Relaxed surfaces of AgSbTe (Pnma)

Miller indices refer to the conventional cell with roughly a = 13.5 Å, b = 4.6 Å, c = 6.5 Å. A slab's termination, or an adsorbate's site, needn't be the most stable one. Unless it was free, the lattice is the bulk crystal's, which may come from another functional.

A (201) slab (24 Ag, 24 Sb and 24 Te atoms), relaxed in r2SCAN:
72
Lattice="9.1226 0 0 0 18.7323 0 0 0 27.6647" pbc="T T F"
Sb 8.945 11.897 7.243
Sb 2.604 11.845 7.303
Ag 3.443 14.334 8.087
Sb 3.436 3.982 8.217
Ag 7.993 14.303 8.17
Sb 7.979 3.99 8.31
Te 5.721 15.832 8.396
Te 1.15 15.898 8.476
Ag 5.712 18.569 8.629
Ag 1.141 18.59 8.792
Te 3.439 1.281 9.014
Te 1.157 7.439 8.998
Te 7.973 1.282 9.069
Te 5.693 7.467 9.056
Sb 1.186 4.834 9.926
Sb 5.666 4.846 9.945
Te 8.156 11.394 9.862
Te 3.256 11.318 9.952
Ag 8.005 8.498 10.14
Ag 3.405 8.454 10.234
Ag 5.699 12.28 10.755
Sb 5.709 15.083 11.097
Sb 1.143 15.067 11.154
Ag 1.127 12.24 11.459
Ag 3.424 0.785 11.75
Ag 7.989 0.801 11.81
Sb 3.426 16.737 11.958
Sb 7.99 16.741 11.969
Ag 1.286 4.595 12.698
Ag 5.554 4.579 12.717
Sb 7.996 8.491 12.919
Te 1.161 1.81 12.992
Te 5.69 1.797 12.998
Sb 3.421 8.395 13.011
Te 7.983 5.751 13.449
Te 5.719 11.933 13.617
Te 3.419 5.776 13.998
Te 1.154 11.957 14.165
Sb 5.717 9.313 14.603
Te 3.447 15.912 14.616
Te 7.976 15.898 14.622
Sb 1.141 9.218 14.695
Ag 3.583 13.129 14.897
Ag 7.851 13.113 14.916
Sb 1.147 0.967 15.645
Sb 5.712 0.971 15.656
Ag 1.148 16.908 15.804
Ag 5.714 16.924 15.865
Ag 8.011 5.468 16.155
Sb 3.428 2.626 16.517
Sb 7.994 2.642 16.461
Ag 3.438 5.428 16.859
Ag 5.732 9.255 17.38
Ag 1.132 9.211 17.474
Te 5.881 6.39 17.662
Sb 3.471 12.863 17.669
Sb 7.952 12.875 17.688
Te 0.982 6.314 17.752
Te 1.164 16.427 18.545
Te 3.444 10.241 18.558
Te 7.981 10.269 18.616
Te 5.698 16.428 18.6
Ag 7.997 17.851 18.822
Ag 3.425 17.872 18.985
Te 7.987 1.811 19.138
Te 3.416 1.877 19.218
Sb 1.159 13.719 19.304
Ag 1.144 3.405 19.444
Sb 5.702 13.727 19.397
Ag 5.695 3.375 19.527
Sb 6.533 5.863 20.311
Sb 0.192 5.812 20.371

A (010) slab (12 Ag, 12 Sb and 12 Te atoms), relaxed in r2SCAN:
36
Lattice="6.5319 0 0 0 13.4251 0 0 0 25.8033" pbc="T T F"
Te 5.67 1.914 7.028
Te 4.127 8.626 7.028
Sb 5.861 6.489 7.224
Sb 3.936 13.202 7.224
Ag 4.502 4.202 7.994
Ag 5.296 10.914 7.994
Te 2.155 4.492 9.391
Te 1.111 11.205 9.391
Sb 2.34 0.304 9.492
Ag 0.331 2.301 9.465
Sb 0.926 7.017 9.492
Ag 2.935 9.014 9.465
Ag 3.738 4.431 11.656
Ag 6.06 11.144 11.656
Te 5.453 2.208 11.826
Sb 5.665 6.46 11.775
Te 4.345 8.92 11.826
Sb 4.133 13.173 11.775
Sb 2.399 0.252 14.028
Te 2.187 4.505 13.978
Sb 0.867 6.965 14.028
Te 1.079 11.217 13.978
Ag 0.472 2.282 14.148
Ag 2.794 8.994 14.148
Ag 3.597 4.411 16.339
Sb 5.606 6.409 16.311
Ag 6.201 11.124 16.339
Sb 4.192 13.121 16.311
Te 5.421 2.22 16.412
Te 4.377 8.933 16.412
Ag 1.236 2.511 17.809
Ag 2.03 9.223 17.809
Sb 2.596 0.223 18.579
Sb 0.67 6.936 18.579
Te 2.405 4.799 18.776
Te 0.861 11.512 18.776
